Relaxed surfaces of ZrCu3Si2 (C2/m)

Miller indices refer to the conventional cell with roughly a = 14.2 Å, b = 3.8 Å, c = 7.1 Å, beta = 116.7°. A slab's termination, or an adsorbate's site, needn't be the most stable one. Unless it was free, the lattice is the bulk crystal's, which may come from another functional.

A (20-1) slab (12 Cu, 8 Si and 4 Zr atoms), relaxed in r2SCAN:
24
Lattice="3.7753 0 0 1.8877 7.4164 0 0 0 26.9174" pbc="T T F"
Cu 1.886 3.103 7.768
Si 3.773 4.116 8.503
Cu 3.774 1.75 8.784
Si 1.886 0.616 9.283
Zr 1.886 5.989 9.317
Cu 1.886 2.856 10.125
Cu 3.774 4.282 10.925
Si 3.774 6.664 11.225
Zr 3.775 1.296 11.837
Cu 1.886 5.679 12.232
Si 1.888 3.284 12.365
Cu 3.776 4.09 13.423
Cu 3.775 7.016 13.494
Si 3.775 0.407 14.552
Cu 1.889 5.428 14.686
Zr 1.888 2.394 15.08
Si 3.776 4.442 15.692
Cu 3.777 6.825 15.993
Cu 3.777 0.834 16.793
Si 3.777 3.074 17.634
Zr 1.889 5.117 17.601
Cu 1.889 1.941 18.133
Si 3.777 6.991 18.414
Cu 3.777 0.587 19.15

A (20-1) slab with F added as an adsorbate (24 Cu, 1 F, 16 Si and 8 Zr atoms), relaxed in r2SCAN with the first 36 atoms held:
49
Lattice="7.5506 0 0 1.8877 7.4164 0 0 0 26.9174" pbc="T T F"
Cu 1.886 3.103 6.518
Cu 5.661 3.103 6.518
Si 3.773 4.116 7.253
Si 7.549 4.116 7.253
Cu 3.774 1.75 7.534
Cu 7.549 1.75 7.534
Si 1.886 0.616 8.033
Si 5.661 0.616 8.033
Zr 1.886 5.989 8.067
Zr 5.662 5.989 8.067
Cu 1.886 2.856 8.875
Cu 5.661 2.856 8.875
Cu 3.774 4.282 9.675
Cu 7.549 4.282 9.675
Si 3.774 6.664 9.975
Si 7.549 6.664 9.975
Zr 3.775 1.296 10.587
Zr 7.55 1.296 10.587
Cu 1.886 5.679 10.982
Cu 5.662 5.679 10.982
Si 1.888 3.284 11.115
Si 5.664 3.284 11.115
Cu 3.776 4.09 12.173
Cu 7.551 4.09 12.173
Cu 3.775 7.016 12.244
Cu 7.55 7.016 12.244
Si 3.775 0.407 13.302
Si 7.55 0.407 13.302
Cu 1.889 5.428 13.436
Cu 5.664 5.428 13.436
Zr 1.888 2.394 13.83
Zr 5.664 2.394 13.83
Si 3.776 4.442 14.442
Si 7.552 4.442 14.442
Cu 3.777 6.825 14.743
Cu 7.552 6.825 14.743
Cu 3.764 0.791 15.547
Cu 7.562 0.771 15.567
Si 3.763 3.044 16.322
Si 7.567 3.05 16.326
Zr 1.888 5.107 16.337
Zr 5.663 5.042 16.74
Cu 5.667 1.913 16.809
Cu 1.888 1.954 16.895
Si 3.743 7.034 17.138
Si 7.594 7.004 17.16
Cu 3.785 0.607 17.897
Cu 7.55 0.653 17.949
F 5.65 4.613 18.612

A (20-1) slab (24 Cu, 16 Si and 8 Zr atoms), relaxed in r2SCAN with the first 36 atoms held:
48
Lattice="7.5506 0 0 1.8877 7.4164 0 0 0 26.9174" pbc="T T F"
Cu 1.886 3.103 6.518
Cu 5.661 3.103 6.518
Si 3.773 4.116 7.253
Si 7.549 4.116 7.253
Cu 3.774 1.75 7.534
Cu 7.549 1.75 7.534
Si 1.886 0.616 8.033
Si 5.661 0.616 8.033
Zr 1.886 5.989 8.067
Zr 5.662 5.989 8.067
Cu 1.886 2.856 8.875
Cu 5.661 2.856 8.875
Cu 3.774 4.282 9.675
Cu 7.549 4.282 9.675
Si 3.774 6.664 9.975
Si 7.549 6.664 9.975
Zr 3.775 1.296 10.587
Zr 7.55 1.296 10.587
Cu 1.886 5.679 10.982
Cu 5.662 5.679 10.982
Si 1.888 3.284 11.115
Si 5.664 3.284 11.115
Cu 3.776 4.09 12.173
Cu 7.551 4.09 12.173
Cu 3.775 7.016 12.244
Cu 7.55 7.016 12.244
Si 3.775 0.407 13.302
Si 7.55 0.407 13.302
Cu 1.889 5.428 13.436
Cu 5.664 5.428 13.436
Zr 1.888 2.394 13.83
Zr 5.664 2.394 13.83
Si 3.776 4.442 14.442
Si 7.552 4.442 14.442
Cu 3.777 6.825 14.743
Cu 7.552 6.825 14.743
Cu 3.777 0.84 15.542
Cu 7.552 0.839 15.542
Zr 5.665 5.121 16.35
Si 3.779 3.08 16.39
Si 7.554 3.078 16.389
Zr 1.889 5.122 16.35
Cu 1.891 1.944 16.886
Cu 5.666 1.944 16.889
Si 3.782 6.995 17.163
Si 7.555 6.995 17.163
Cu 3.78 0.594 17.899
Cu 7.556 0.586 17.898
